Relaxed surfaces of MnW2B2 (Cmmm)

Miller indices refer to the conventional cell with roughly a = 3.1 Å, b = 11.2 Å, c = 3.1 Å. A slab's termination, or an adsorbate's site, needn't be the most stable one. Unless it was free, the lattice is the bulk crystal's, which may come from another functional.

A (111) slab (40 B, 20 Mn and 40 W atoms), relaxed in r2SCAN:
100
Lattice="7.9113 0 0 3.7158 12.6905 0 0 0 24.2284" pbc="T T F"
B 1.524 2.892 7.411
B 6.416 6.048 7.393
B 3.382 9.238 7.411
B 8.274 12.393 7.393
W 3.497 1.752 7.663
W 8.43 4.954 7.677
W 5.355 8.097 7.663
W 10.287 11.299 7.677
Mn 6.121 1.256 7.764
Mn 3.108 4.409 7.838
B 4.731 5.932 7.841
Mn 7.979 7.601 7.764
Mn 4.966 10.754 7.838
B 6.589 12.277 7.841
B 7.773 2.788 7.975
B 9.631 9.133 7.975
W 0.905 0.748 8.162
W 5.78 3.953 8.152
W 2.763 7.093 8.162
W 7.638 10.298 8.152
B 7.599 4.12 9.542
B 9.457 10.466 9.542
B 2.719 0.96 9.558
B 4.577 7.305 9.558
W 1.711 3.06 9.704
W 6.577 6.217 9.699
W 3.569 9.405 9.704
W 8.435 12.563 9.699
Mn 4.347 2.514 9.94
Mn 6.205 8.859 9.94
Mn 9.222 5.698 9.962
Mn 11.08 12.043 9.962
W 6.991 2.005 10.248
W 8.848 8.35 10.248
W 3.945 5.175 10.257
W 5.803 11.52 10.257
B 1.099 0.906 10.393
B 5.971 4.074 10.386
B 2.957 7.251 10.393
B 7.829 10.419 10.386
B 0.921 2.235 11.693
B 5.803 5.403 11.689
B 2.779 8.58 11.693
B 7.661 11.748 11.689
W 2.961 1.157 11.822
W 7.819 4.312 11.813
W 4.819 7.502 11.822
W 9.677 10.658 11.813
Mn 5.585 0.611 12.104
Mn 2.542 3.801 12.125
Mn 7.442 6.957 12.104
Mn 4.4 10.146 12.125
W 0.308 0.1 12.416
W 5.165 3.256 12.406
W 2.165 6.445 12.416
W 7.023 9.601 12.406
B 7.206 2.178 12.535
B 4.181 5.355 12.54
B 9.063 8.523 12.535
B 6.039 11.7 12.54
B 2.155 0.338 13.842
B 7.027 3.506 13.836
B 4.013 6.684 13.842
B 8.885 9.852 13.836
W 1.136 2.408 13.98
W 6.039 5.583 13.972
W 2.994 8.753 13.98
W 7.897 11.928 13.972
Mn 3.779 1.899 14.288
Mn 8.673 5.06 14.267
Mn 5.637 8.244 14.288
Mn 10.531 11.405 14.267
W 6.415 1.353 14.525
W 3.407 4.54 14.53
W 8.273 7.698 14.525
W 5.265 10.886 14.53
B 0.527 0.292 14.686
B 5.407 3.453 14.671
B 2.385 6.637 14.686
B 7.265 9.798 14.671
W 2.346 0.46 16.077
W 7.221 3.665 16.066
W 4.204 6.805 16.077
W 9.079 10.01 16.066
B 8.265 1.625 16.254
B 10.123 7.97 16.254
Mn 5.019 0.004 16.39
B 5.253 4.826 16.387
Mn 6.877 6.349 16.39
B 7.111 11.171 16.387
Mn 2.005 3.156 16.464
Mn 3.863 9.502 16.464
W 4.63 2.66 16.566
W 9.466 5.804 16.551
W 6.487 9.006 16.566
W 11.324 12.149 16.551
B 6.602 1.52 16.817
B 3.569 4.71 16.836
B 8.46 7.865 16.817
B 5.426 11.055 16.836

A (010) slab (16 B, 8 Mn and 16 W atoms), relaxed in r2SCAN:
40
Lattice="6.2631 0 0 3.1315 6.1384 0 0 0 24.9597" pbc="T T F"
B 3.132 0.002 7.59
B 6.263 0.002 7.59
B 3.132 3.08 7.596
B 6.263 3.08 7.596
W 1.566 1.54 8
W 4.697 1.54 8
W 4.697 4.612 8.063
W 7.829 4.612 8.063
Mn 3.132 0.035 9.702
Mn 6.263 0.035 9.702
Mn 3.132 3.035 9.708
Mn 6.263 3.035 9.708
W 4.697 4.6 11.216
W 7.829 4.6 11.216
W 1.566 1.539 11.258
W 4.697 1.539 11.258
B 3.132 3.071 11.99
B 6.263 3.071 11.99
B 3.132 6.138 11.97
B 6.263 6.138 11.97
B 3.132 1.538 12.99
B 6.263 1.538 12.99
B 3.132 4.605 12.969
B 6.263 4.605 12.969
W 4.697 3.076 13.744
W 7.829 3.076 13.744
W 4.697 6.137 13.701
W 7.829 6.137 13.701
Mn 3.132 1.502 15.257
Mn 6.263 1.502 15.257
Mn 3.132 4.641 15.251
Mn 6.263 4.641 15.251
W 1.566 3.064 16.897
W 4.697 3.064 16.897
W 4.697 6.136 16.959
W 7.829 6.136 16.959
B 3.132 1.536 17.37
B 6.263 1.536 17.37
B 3.132 4.596 17.363
B 6.263 4.596 17.363

A (041) slab (40 B, 20 Mn and 40 W atoms), relaxed in r2SCAN:
100
Lattice="8.5518 0 0 2.1989 12.0783 0 0 0 23.8707" pbc="T T F"
B 6.651 1.908 7.407
B 7.2 4.927 7.393
B 7.751 7.947 7.407
B 8.299 10.966 7.393
Mn 2.82 2.579 7.649
Mn 3.378 5.647 7.644
Mn 3.92 8.618 7.649
Mn 4.477 11.686 7.644
B 7.023 0.279 7.681
B 7.577 3.3 7.696
B 8.123 6.318 7.681
B 8.677 9.339 7.696
W 0.857 4.529 7.82
W 1.957 10.568 7.82
W 4.784 0.691 7.938
W 0.323 1.499 7.855
W 5.346 3.7 7.943
W 5.884 6.73 7.938
W 1.422 7.539 7.855
W 6.446 9.739 7.943
B 4.342 2.327 9.458
B 4.894 5.348 9.452
B 5.441 8.366 9.458
B 5.993 11.387 9.452
W 6.658 1.905 9.738
W 7.203 4.925 9.716
W 7.758 7.944 9.738
W 8.303 10.965 9.716
Mn 9.065 3.036 9.89
Mn 9.609 6.037 9.887
Mn 10.165 9.075 9.89
Mn 10.709 12.076 9.887
W 2.418 1.119 9.964
W 2.979 4.137 9.951
W 3.517 7.158 9.964
W 4.078 10.176 9.951
B 4.763 0.689 10.213
B 5.312 3.71 10.211
B 5.862 6.728 10.213
B 6.412 9.749 10.211
B 2.057 2.745 11.545
B 2.604 5.763 11.549
B 3.157 8.784 11.545
B 3.703 11.802 11.549
W 4.357 2.323 11.781
W 4.897 5.346 11.772
W 5.456 8.362 11.781
W 5.997 11.386 11.772
Mn 6.254 0.406 11.936
Mn 6.812 3.449 11.935
Mn 7.354 6.445 11.936
Mn 7.912 9.488 11.935
W 8.71 1.531 12.09
W 9.269 4.547 12.099
W 9.809 7.571 12.09
W 10.368 10.586 12.099
B 2.458 1.109 12.325
B 3.011 4.131 12.322
B 3.557 7.148 12.325
B 4.11 10.17 12.322
B 7.754 0.145 13.66
B 8.304 3.166 13.658
B 8.854 6.184 13.66
B 9.403 9.205 13.658
W 2.097 2.736 13.907
W 2.635 5.757 13.92
W 3.197 8.775 13.907
W 3.735 11.796 13.92
Mn 4.001 0.818 13.981
Mn 4.557 3.857 13.983
Mn 5.101 6.858 13.981
Mn 5.656 9.896 13.983
W 6.408 1.95 14.133
W 7.507 7.989 14.133
W 6.963 4.968 14.155
W 8.062 11.008 14.155
B 8.725 1.528 14.412
B 9.272 4.546 14.419
B 9.824 7.567 14.412
B 10.372 10.585 14.419
W 7.72 0.155 15.927
W 8.282 3.164 15.933
W 8.82 6.194 15.927
W 9.382 9.203 15.933
W 4.192 2.355 16.015
W 5.291 8.394 16.015
W 4.757 5.365 16.051
W 5.856 11.404 16.051
B 5.489 0.555 16.175
Mn 1.695 1.276 16.222
B 6.043 3.575 16.19
Mn 2.236 4.247 16.227
B 6.589 6.594 16.175
Mn 2.794 7.315 16.222
B 7.143 9.615 16.19
Mn 3.336 10.286 16.227
B 6.415 1.947 16.463
B 6.966 4.966 16.477
B 7.515 7.986 16.463
B 8.065 11.006 16.477

A (061) slab (56 B, 28 Mn and 56 W atoms), relaxed in r2SCAN:
140
Lattice="11.8761 0 0 -4.7621 11.3156 0 0 0 25.492" pbc="T T F"
W 2.29 2.627 7.633
W 1.077 5.447 7.563
W -0.091 8.285 7.633
W -1.305 11.105 7.563
B 1.503 0.633 7.738
B 0.313 3.463 7.743
B -0.878 6.29 7.738
B -2.068 9.121 7.743
Mn 4.937 2.106 7.817
Mn 3.767 4.889 7.822
Mn 2.556 7.764 7.817
Mn 1.386 10.547 7.822
B 9.716 0.758 8.326
B 8.527 3.587 8.315
B 7.335 6.416 8.326
B 6.146 9.245 8.315
W 6.373 4.35 8.55
W 3.992 10.008 8.55
W 7.574 1.517 8.556
W 5.193 7.174 8.556
B 8.441 5.216 8.838
B 6.06 10.874 8.838
W -0.099 1.623 8.931
B 9.626 2.384 8.874
W -1.305 4.447 8.897
W -2.48 7.281 8.931
B 7.245 8.042 8.874
W -3.686 10.105 8.897
Mn 2.474 1 9.636
Mn 1.26 3.9 9.639
Mn 0.093 6.657 9.636
Mn -1.121 9.558 9.639
B 6.046 2.545 9.902
B 4.861 5.371 9.906
B 3.665 8.203 9.902
B 2.479 11.029 9.906
W 5.055 0.46 10.06
W 3.842 3.284 10.062
W 2.674 6.118 10.06
W 1.461 8.942 10.062
W 9.315 0.587 10.628
W 8.112 3.411 10.615
W 6.934 6.244 10.628
W 5.731 9.069 10.615
B 7.143 1.338 10.784
B 5.951 4.167 10.786
B 4.761 6.996 10.784
B 3.57 9.825 10.786
Mn -1.176 2.842 11.095
Mn -2.364 5.655 11.092
Mn -3.557 8.5 11.095
Mn -4.745 11.313 11.092
B 3.583 1.505 11.497
B 2.39 4.336 11.508
B 1.201 7.163 11.497
B 0.009 9.993 11.508
W 1.373 2.244 11.694
W 0.193 5.075 11.724
W -1.008 7.902 11.694
W -2.188 10.733 11.724
W 5.636 2.37 12.202
W 4.452 5.2 12.209
W 3.255 8.028 12.202
W 2.071 10.858 12.209
B 4.665 0.294 12.377
B 3.468 3.122 12.378
B 2.284 5.952 12.377
B 1.087 8.78 12.378
Mn 8.206 1.798 12.745
Mn 7.02 4.603 12.747
Mn 5.825 7.456 12.745
Mn 4.639 10.261 12.747
B 1.066 0.45 13.115
B -0.118 3.279 13.114
B -1.315 6.108 13.115
B -2.499 8.937 13.114
W 10.774 1.201 13.283
W 9.59 4.032 13.29
W 8.393 6.859 13.283
W 7.209 9.689 13.29
W 3.157 1.327 13.768
W 1.977 4.157 13.798
W 0.776 6.985 13.768
W -0.404 9.815 13.798
B 0.96 2.066 13.984
B -0.232 4.896 13.995
B -1.421 7.724 13.984
B -2.614 10.554 13.995
Mn 5.714 0.747 14.4
Mn 4.526 3.559 14.397
Mn 3.333 6.404 14.4
Mn 2.145 9.217 14.397
B 9.275 2.235 14.706
B 8.084 5.064 14.708
B 6.894 7.893 14.706
B 5.703 10.722 14.708
W 8.292 0.157 14.864
W 7.114 2.99 14.877
W 5.911 5.815 14.864
W 4.733 8.648 14.877
W 0.676 0.284 15.432
W -0.492 3.118 15.43
W -1.705 5.942 15.432
W -2.873 8.776 15.43
B 10.366 1.031 15.586
B 9.18 3.857 15.59
B 7.985 6.688 15.586
B 6.799 9.514 15.59
Mn 2.09 2.501 15.853
Mn 0.876 5.402 15.856
Mn -0.291 8.159 15.853
Mn -1.505 11.06 15.856
W 4.655 1.954 16.595
B 5.6 4.018 16.618
W 3.449 4.779 16.561
W 2.274 7.612 16.595
B 3.219 9.676 16.618
W 1.068 10.437 16.561
B 6.785 1.185 16.654
B 4.404 6.843 16.654
W 8.853 2.052 16.942
W 7.652 4.885 16.936
W 6.472 7.71 16.942
W 5.271 10.543 16.936
B 6.699 2.815 17.177
B 5.51 5.643 17.166
B 4.318 8.473 17.177
B 3.129 11.301 17.166
Mn -0.417 1.512 17.67
B 3.037 2.939 17.749
Mn -1.587 4.295 17.675
Mn -2.798 7.17 17.67
B 0.656 8.596 17.749
Mn -3.968 9.953 17.675
B 4.228 0.111 17.754
B 1.847 5.769 17.754
W 2.274 0.954 17.929
W 1.06 3.775 17.859
W -0.108 6.612 17.929
W -1.321 9.433 17.859
